Relaxed structures from a DFT study of Mg on Mo's site at the ⟨100⟩ edge dislocation in Mo (Im-3m)

They can include metastable forms and reference structures, such as a clean host or a free molecule. Learned potentials proposed many of the starting structures, and made any amorphous part.

The defect in the dipole's cell (MgMo587), relaxed in PBEsol with the first 380 atoms held:
588
Lattice="33.1361 0 0 0.0801 30.9729 2.2131 0 0 8.8525" pbc="T T T"
Mo 2.434 0.115 2.214
Mo 15.677 0.063 2.215
Mo 5.752 0.269 2.214
Mo 12.323 0.321 2.215
Mo 9.05 0.395 2.215
Mo 23.997 1.814 2.214
Mo 20.755 1.873 2.214
Mo 27.247 1.895 2.215
Mo 30.522 2.029 2.214
Mo 17.471 2.063 2.214
Mo 0.67 2.172 2.214
Mo 3.99 2.324 2.214
Mo 14.122 2.3 2.215
Mo 7.349 2.524 2.214
Mo 10.694 2.629 2.215
Mo 22.416 4.029 2.215
Mo 25.617 4.036 2.215
Mo 19.206 4.133 2.215
Mo 28.83 4.128 2.214
Mo 15.973 4.303 2.215
Mo 32.056 4.253 2.214
Mo 2.166 4.386 2.214
Mo 5.458 4.538 2.214
Mo 12.685 4.525 2.216
Mo 8.857 4.796 2.215
Mo 24.039 6.228 2.215
Mo 20.884 6.273 2.215
Mo 27.196 6.273 2.215
Mo 17.724 6.394 2.215
Mo 30.359 6.372 2.214
Mo 0.39 6.494 2.215
Mo 3.573 6.622 2.215
Mo 11.289 6.626 2.218
Mo 14.548 6.554 2.215
Mo 6.757 6.777 2.215
Mo 19.416 8.543 2.215
Mo 22.511 8.459 2.215
Mo 25.614 8.457 2.215
Mo 28.721 8.528 2.214
Mo 31.82 8.642 2.214
Mo 16.344 8.687 2.215
Mo 1.76 8.773 2.214
Mo 13.34 8.846 2.216
Mo 4.787 8.926 2.214
Mo 7.712 9.121 2.216
Mo 10.466 9.086 2.216
Mo 21.018 10.728 2.215
Mo 24.078 10.677 2.214
Mo 27.144 10.715 2.214
Mo 30.202 10.817 2.214
Mo 17.98 10.856 2.215
Mo 0.104 10.951 2.214
Mo 14.979 11.032 2.215
Mo 3.113 11.105 2.214
Mo 12.019 11.245 2.215
Mo 6.087 11.284 2.215
Mo 9.059 11.44 2.216
Mo 31.664 13.139 2.214
Mo 16.539 13.212 2.215
Mo 1.531 13.295 2.214
Mo 13.554 13.409 2.215
Mo 4.524 13.46 2.214
Mo 7.526 13.598 2.215
Mo 10.556 13.59 2.215
Mo 33.128 15.487 2.214
Mo 2.993 15.645 2.214
Mo 6.005 15.781 2.215
Mo 9.036 15.83 2.215
Mo 12.066 15.757 2.214
Mo 1.456 17.835 2.215
Mo 13.58 17.935 2.214
Mo 4.477 17.969 2.215
Mo 10.555 18.044 2.214
Mo 7.514 18.054 2.215
Mo 2.918 20.157 2.215
Mo 12.102 20.246 2.214
Mo 5.977 20.26 2.215
Mo 9.043 20.297 2.214
Mo 4.4 22.446 2.214
Mo 7.506 22.517 2.214
Mo 10.61 22.515 2.213
Mo 2.761 24.602 2.214
Mo 5.925 24.702 2.214
Mo 9.081 24.747 2.214
Mo 12.236 24.702 2.214
Mo 1.064 26.721 2.214
Mo 4.29 26.847 2.214
Mo 13.915 26.841 2.214
Mo 7.504 26.938 2.214
Mo 10.705 26.945 2.214
Mo 32.45 28.802 2.214
Mo 2.599 28.945 2.214
Mo 15.65 28.911 2.214
Mo 5.874 29.08 2.214
Mo 12.366 29.101 2.214
Mo 9.124 29.161 2.214
Mo 17.444 30.911 2.214
Mo 30.687 30.859 2.214
Mo 0.778 0.038 4.427
Mo 4.091 0.192 4.427
Mo 13.983 0.196 4.428
Mo 7.407 0.346 4.428
Mo 10.68 0.395 4.428
Mo 22.375 1.824 4.427
Mo 25.617 1.842 4.427
Mo 19.115 1.961 4.427
Mo 28.881 1.958 4.428
Mo 32.161 2.1 4.427
Mo 2.322 2.247 4.427
Mo 15.801 2.174 4.428
Mo 5.661 2.414 4.427
Mo 12.339 2.514 4.428
Mo 9 2.595 4.428
Mo 24.013 4.018 4.428
Mo 20.811 4.069 4.428
Mo 27.222 4.077 4.428
Mo 17.583 4.215 4.428
Mo 30.44 4.188 4.428
Mo 0.538 4.319 4.428
Mo 14.342 4.405 4.428
Mo 3.791 4.456 4.427
Mo 7.144 4.661 4.428
Mo 10.455 4.899 4.429
Mo 22.459 6.238 4.428
Mo 25.615 6.241 4.428
Mo 19.301 6.326 4.428
Mo 28.774 6.317 4.427
Mo 31.938 6.432 4.428
Mo 16.128 6.475 4.428
Mo 1.97 6.557 4.427
Mo 12.932 6.615 4.43
Mo 5.148 6.69 4.428
Mo 8.415 6.878 4.427
Mo 24.06 8.447 4.428
Mo 20.96 8.493 4.428
Mo 27.167 8.486 4.428
Mo 17.872 8.609 4.428
Mo 30.271 8.582 4.427
Mo 0.225 8.705 4.427
Mo 3.281 8.844 4.428
Mo 14.824 8.769 4.429
Mo 11.86 8.926 4.429
Mo 6.259 9.002 4.428
Mo 9.098 9.301 4.43
Mo 22.546 10.692 4.428
Mo 25.611 10.685 4.427
Mo 19.496 10.786 4.428
Mo 28.675 10.76 4.427
Mo 16.474 10.94 4.428
Mo 31.725 10.88 4.427
Mo 1.613 11.026 4.427
Mo 13.495 11.123 4.428
Mo 4.602 11.191 4.428
Mo 7.555 11.398 4.428
Mo 10.557 11.389 4.429
Mo 0.031 13.216 4.427
Mo 15.046 13.31 4.428
Mo 3.028 13.378 4.427
Mo 6.022 13.54 4.428
Mo 12.062 13.508 4.428
Mo 9.043 13.622 4.428
Mo 1.492 15.567 4.427
Mo 4.498 15.715 4.428
Mo 13.567 15.676 4.427
Mo 7.518 15.821 4.428
Mo 10.553 15.811 4.428
Mo 2.965 17.906 4.428
Mo 5.994 18.022 4.428
Mo 12.071 18.002 4.427
Mo 9.035 18.062 4.428
Mo 4.446 20.214 4.428
Mo 7.51 20.289 4.427
Mo 10.575 20.283 4.427
Mo 2.85 22.392 4.428
Mo 5.954 22.488 4.427
Mo 9.06 22.527 4.427
Mo 12.161 22.481 4.427
Mo 4.346 24.657 4.427
Mo 7.506 24.734 4.427
Mo 10.661 24.736 4.427
Mo 2.68 26.786 4.427
Mo 5.898 26.898 4.427
Mo 12.31 26.905 4.427
Mo 9.107 26.956 4.427
Mo 0.96 28.874 4.427
Mo 4.24 29.016 4.427
Mo 14.005 29.014 4.428
Mo 7.503 29.132 4.427
Mo 10.745 29.151 4.428
Mo 32.342 30.936 4.427
Mo 2.434 0.115 6.641
Mo 15.677 0.063 6.641
Mo 5.753 0.269 6.64
Mo 12.323 0.321 6.641
Mo 9.05 0.395 6.641
Mo 23.997 1.814 6.641
Mo 20.755 1.873 6.64
Mo 27.247 1.895 6.641
Mo 30.522 2.029 6.641
Mo 17.471 2.063 6.641
Mo 0.67 2.172 6.641
Mo 3.99 2.324 6.64
Mo 14.122 2.3 6.641
Mo 7.349 2.524 6.641
Mo 10.694 2.629 6.641
Mo 22.416 4.029 6.641
Mo 25.617 4.036 6.641
Mo 19.206 4.133 6.641
Mo 28.83 4.128 6.641
Mo 15.973 4.303 6.641
Mo 32.056 4.253 6.641
Mo 2.166 4.386 6.641
Mo 5.458 4.538 6.64
Mo 12.685 4.525 6.642
Mo 8.857 4.797 6.641
Mo 24.039 6.228 6.641
Mo 20.884 6.273 6.641
Mo 27.196 6.273 6.641
Mo 17.724 6.394 6.641
Mo 30.359 6.372 6.64
Mo 0.39 6.494 6.641
Mo 3.573 6.622 6.641
Mo 11.289 6.626 6.643
Mo 14.548 6.554 6.642
Mo 6.757 6.777 6.641
Mo 19.416 8.543 6.641
Mo 22.511 8.459 6.641
Mo 25.614 8.457 6.641
Mo 28.721 8.528 6.641
Mo 31.82 8.642 6.64
Mo 16.344 8.687 6.642
Mo 1.76 8.773 6.64
Mo 13.34 8.846 6.643
Mo 4.787 8.926 6.641
Mo 7.712 9.121 6.642
Mo 10.466 9.086 6.643
Mo 21.018 10.728 6.641
Mo 24.078 10.677 6.641
Mo 27.144 10.715 6.64
Mo 30.202 10.817 6.64
Mo 17.98 10.856 6.641
Mo 0.104 10.951 6.64
Mo 14.979 11.032 6.641
Mo 3.113 11.105 6.64
Mo 12.019 11.245 6.641
Mo 6.087 11.284 6.641
Mo 9.059 11.44 6.642
Mo 31.664 13.139 6.64
Mo 16.539 13.212 6.641
Mo 1.531 13.295 6.64
Mo 13.554 13.409 6.641
Mo 4.524 13.46 6.64
Mo 7.526 13.598 6.641
Mo 10.556 13.59 6.641
Mo 33.128 15.487 6.64
Mo 2.993 15.645 6.641
Mo 6.005 15.781 6.641
Mo 9.036 15.83 6.641
Mo 12.066 15.757 6.641
Mo 1.456 17.835 6.641
Mo 13.58 17.935 6.64
Mo 4.477 17.969 6.641
Mo 10.555 18.044 6.64
Mo 7.514 18.054 6.641
Mo 2.918 20.157 6.641
Mo 12.102 20.246 6.64
Mo 5.977 20.26 6.641
Mo 9.043 20.297 6.64
Mo 4.4 22.446 6.641
Mo 7.506 22.517 6.64
Mo 10.61 22.515 6.64
Mo 2.761 24.602 6.641
Mo 5.925 24.702 6.64
Mo 9.081 24.747 6.64
Mo 12.236 24.702 6.64
Mo 1.064 26.721 6.64
Mo 4.29 26.847 6.64
Mo 13.915 26.841 6.64
Mo 7.504 26.938 6.64
Mo 10.705 26.945 6.64
Mo 32.45 28.802 6.641
Mo 2.599 28.945 6.64
Mo 15.65 28.911 6.64
Mo 5.874 29.08 6.64
Mo 12.366 29.101 6.641
Mo 9.124 29.161 6.64
Mo 17.444 30.911 6.64
Mo 30.687 30.859 6.641
Mo 0.778 0.038 8.854
Mo 4.091 0.192 8.854
Mo 13.983 0.196 8.854
Mo 7.407 0.346 8.854
Mo 10.68 0.395 8.855
Mo 22.375 1.824 8.854
Mo 25.617 1.842 8.854
Mo 19.115 1.961 8.854
Mo 28.881 1.958 8.855
Mo 32.161 2.1 8.854
Mo 2.322 2.247 8.854
Mo 15.801 2.174 8.855
Mo 5.661 2.414 8.854
Mo 12.339 2.514 8.855
Mo 9 2.595 8.855
Mo 24.013 4.018 8.855
Mo 20.811 4.069 8.854
Mo 27.222 4.077 8.854
Mo 17.583 4.215 8.854
Mo 30.44 4.188 8.854
Mo 0.538 4.319 8.854
Mo 14.341 4.405 8.855
Mo 3.791 4.456 8.854
Mo 7.144 4.661 8.855
Mo 10.456 4.897 8.856
Mo 22.459 6.238 8.855
Mo 25.615 6.241 8.855
Mo 19.301 6.326 8.855
Mo 28.774 6.317 8.854
Mo 31.938 6.432 8.855
Mo 16.128 6.475 8.855
Mo 1.97 6.557 8.854
Mo 12.932 6.615 8.857
Mo 5.148 6.69 8.855
Mo 8.415 6.878 8.854
Mo 24.06 8.447 8.855
Mo 20.96 8.493 8.855
Mo 27.167 8.486 8.854
Mo 17.872 8.609 8.855
Mo 30.271 8.582 8.854
Mo 0.225 8.705 8.854
Mo 3.281 8.844 8.854
Mo 14.824 8.769 8.856
Mo 11.86 8.926 8.856
Mo 6.259 9.002 8.855
Mo 9.098 9.301 8.856
Mo 22.546 10.692 8.854
Mo 25.611 10.685 8.854
Mo 19.496 10.786 8.855
Mo 28.675 10.76 8.854
Mo 16.474 10.94 8.855
Mo 31.725 10.88 8.854
Mo 1.613 11.026 8.854
Mo 13.495 11.123 8.855
Mo 4.602 11.192 8.854
Mo 7.555 11.398 8.854
Mo 10.557 11.389 8.855
Mo 0.031 13.216 8.854
Mo 15.046 13.31 8.855
Mo 3.028 13.378 8.854
Mo 6.022 13.54 8.855
Mo 12.062 13.508 8.855
Mo 9.043 13.622 8.855
Mo 1.492 15.567 8.854
Mo 4.498 15.715 8.855
Mo 13.567 15.676 8.854
Mo 7.518 15.821 8.855
Mo 10.553 15.811 8.854
Mo 2.965 17.906 8.854
Mo 5.994 18.022 8.855
Mo 12.071 18.002 8.854
Mo 9.035 18.062 8.854
Mo 4.446 20.214 8.854
Mo 7.51 20.289 8.854
Mo 10.575 20.283 8.854
Mo 2.85 22.392 8.854
Mo 5.954 22.488 8.854
Mo 9.06 22.527 8.854
Mo 12.161 22.481 8.854
Mo 4.346 24.657 8.854
Mo 7.506 24.734 8.854
Mo 10.661 24.736 8.853
Mo 2.68 26.786 8.854
Mo 5.898 26.898 8.854
Mo 12.31 26.905 8.854
Mo 9.107 26.956 8.854
Mo 0.96 28.874 8.854
Mo 4.24 29.016 8.854
Mo 14.005 29.014 8.854
Mo 7.503 29.132 8.854
Mo 10.745 29.151 8.854
Mo 32.342 30.936 8.854
Mo 22.565 12.929 2.214
Mo 25.607 12.919 2.214
Mo 19.54 13.037 2.216
Mo 28.644 13.003 2.215
Mo 24.084 15.141 2.215
Mo 21.054 15.22 2.211
Mo 27.116 15.194 2.21
Mo 30.128 15.331 2.215
Mo 18.055 15.393 2.215
Mo 15.066 15.584 2.214
Mo 22.566 17.379 2.215
Mo 25.592 17.368 2.218
Mo 28.593 17.515 2.212
Mo 19.57 17.569 2.211
Mo 31.588 17.679 2.214
Mo 16.583 17.764 2.214
Mo 24.063 19.541 2.187
Mo 21.108 19.732 2.218
Mo 27.034 19.687 2.22
Mo 18.146 19.946 2.211
Mo 30.005 19.872 2.211
Mo 33.014 20.024 2.216
Mo 15.144 20.12 2.215
Mo 25.406 21.833 2.247
Mo 22.672 21.891 2.244
Mo 28.325 22.049 2.202
Mo 19.8 22.127 2.201
Mo 31.356 22.201 2.212
Mo 1.3 22.332 2.214
Mo 16.784 22.287 2.212
Mo 13.707 22.431 2.213
Mo 26.345 24.196 2.216
Mo 21.846 24.349 2.194
Mo 29.54 24.35 2.211
Mo 18.579 24.419 2.213
Mo 32.726 24.479 2.215
Mo 15.4 24.579 2.214
Mo 24.256 26.191 2.223
Mo 20.435 26.446 2.21
Mo 27.655 26.43 2.214
Mo 30.952 26.586 2.213
Mo 17.15 26.669 2.214
Mo 22.423 28.349 2.213
Mo 25.772 28.453 2.213
Mo 29.132 28.65 2.217
Mo 18.999 28.673 2.213
Mo 24.07 30.582 2.214
Mo 20.795 30.655 2.214
Mo 27.368 30.707 2.217
Mo 24.086 12.909 4.427
Mo 21.049 12.974 4.428
Mo 27.127 12.954 4.427
Mo 18.036 13.119 4.428
Mo 30.157 13.068 4.427
Mo 25.602 15.148 4.427
Mo 22.567 15.16 4.427
Mo 19.553 15.299 4.427
Mo 28.623 15.258 4.427
Mo 31.628 15.408 4.428
Mo 16.561 15.489 4.427
Mo 24.077 17.357 4.427
Mo 27.099 17.431 4.427
Mo 21.06 17.466 4.427
Mo 30.091 17.599 4.428
Mo 18.078 17.668 4.427
Mo 33.088 17.759 4.428
Mo 15.086 17.857 4.427
Mo 22.567 19.574 4.426
Mo 25.563 19.56 4.428
Mo 28.515 19.785 4.428
Mo 19.635 19.856 4.426
Mo 31.506 19.949 4.428
Mo 16.652 20.035 4.427
Mo 1.395 20.094 4.428
Mo 13.627 20.189 4.427
Mo 24.029 21.652 4.426
Mo 21.26 22.048 4.425
Mo 26.866 21.971 4.427
Mo 29.831 22.131 4.428
Mo 18.303 22.205 4.426
Mo 32.889 22.269 4.428
Mo 15.254 22.365 4.426
Mo 24.69 24.106 4.428
Mo 27.96 24.281 4.427
Mo 20.191 24.359 4.425
Mo 31.145 24.416 4.428
Mo 1.181 24.542 4.427
Mo 16.997 24.498 4.427
Mo 13.822 24.647 4.427
Mo 22.654 26.084 4.426
Mo 25.962 26.317 4.427
Mo 29.327 26.516 4.428
Mo 18.782 26.569 4.427
Mo 32.581 26.654 4.427
Mo 15.539 26.759 4.427
Mo 24.117 28.388 4.427
Mo 20.777 28.462 4.426
Mo 27.46 28.557 4.428
Mo 30.798 28.726 4.428
Mo 17.32 28.799 4.427
Mo 22.438 30.581 4.427
Mo 25.714 30.629 4.427
Mo 19.136 30.778 4.427
Mo 29.029 30.782 4.428
Mo 22.565 12.929 6.641
Mo 25.607 12.919 6.641
Mo 19.54 13.037 6.639
Mo 28.644 13.003 6.638
Mo 24.084 15.14 6.639
Mo 21.054 15.22 6.643
Mo 27.117 15.194 6.643
Mo 30.128 15.331 6.64
Mo 18.054 15.393 6.64
Mo 15.066 15.584 6.64
Mo 22.566 17.379 6.638
Mo 25.592 17.367 6.637
Mo 28.593 17.515 6.643
Mo 19.57 17.569 6.643
Mo 31.588 17.679 6.641
Mo 16.584 17.764 6.641
Mo 21.108 19.731 6.635
Mo 27.034 19.687 6.635
Mo 18.146 19.946 6.643
Mo 30.005 19.872 6.645
Mo 33.015 20.024 6.641
Mo 15.144 20.12 6.639
Mo 25.407 21.834 6.607
Mo 22.672 21.889 6.606
Mo 19.8 22.128 6.65
Mo 31.356 22.201 6.643
Mo 1.3 22.332 6.641
Mo 16.783 22.287 6.641
Mo 13.707 22.431 6.641
Mo 26.344 24.196 6.638
Mo 29.539 24.35 6.643
Mo 18.579 24.419 6.639
Mo 32.726 24.479 6.639
Mo 15.401 24.578 6.639
Mo 24.256 26.191 6.632
Mo 20.435 26.446 6.642
Mo 27.655 26.43 6.641
Mo 30.952 26.586 6.641
Mo 17.15 26.669 6.641
Mo 22.423 28.349 6.641
Mo 25.772 28.453 6.642
Mo 29.132 28.65 6.639
Mo 18.999 28.673 6.64
Mo 24.07 30.582 6.64
Mo 20.795 30.655 6.639
Mo 27.368 30.707 6.638
Mo 24.064 19.541 6.665
Mo 28.324 22.048 6.653
Mo 21.845 24.348 6.654
Mo 24.086 12.912 8.853
Mo 21.049 12.972 8.854
Mo 27.128 12.952 8.853
Mo 18.036 13.121 8.854
Mo 30.156 13.069 8.853
Mo 22.566 15.161 8.853
Mo 25.604 15.152 8.853
Mo 19.55 15.293 8.854
Mo 28.626 15.253 8.853
Mo 31.631 15.407 8.854
Mo 16.558 15.489 8.854
Mo 24.077 17.336 8.853
Mo 27.095 17.434 8.853
Mo 21.062 17.465 8.853
Mo 30.087 17.598 8.854
Mo 18.08 17.667 8.853
Mo 33.086 17.761 8.854
Mo 15.087 17.858 8.853
Mo 22.557 19.563 8.853
Mo 25.564 19.551 8.853
Mo 28.518 19.782 8.854
Mo 19.632 19.858 8.853
Mo 31.506 19.95 8.854
Mo 16.653 20.037 8.853
Mo 1.395 20.094 8.854
Mo 13.627 20.188 8.853
Mg 24.02 21.713 8.852
Mo 26.786 21.967 8.853
Mo 21.323 22.055 8.852
Mo 29.811 22.13 8.854
Mo 18.321 22.207 8.852
Mo 32.886 22.269 8.854
Mo 15.256 22.364 8.853
Mo 24.717 24.191 8.856
Mo 27.968 24.276 8.853
Mo 20.197 24.355 8.852
Mo 31.144 24.414 8.854
Mo 1.181 24.541 8.853
Mo 16.996 24.497 8.853
Mo 13.821 24.648 8.853
Mo 22.65 26.081 8.852
Mo 25.978 26.322 8.854
Mo 29.317 26.516 8.854
Mo 18.781 26.567 8.853
Mo 32.58 26.652 8.853
Mo 15.539 26.758 8.854
Mo 24.118 28.389 8.853
Mo 20.776 28.464 8.853
Mo 27.474 28.569 8.854
Mo 30.803 28.726 8.854
Mo 17.319 28.8 8.853
Mo 22.438 30.582 8.853
Mo 25.714 30.631 8.854
Mo 19.137 30.779 8.853
Mo 29.027 30.779 8.854
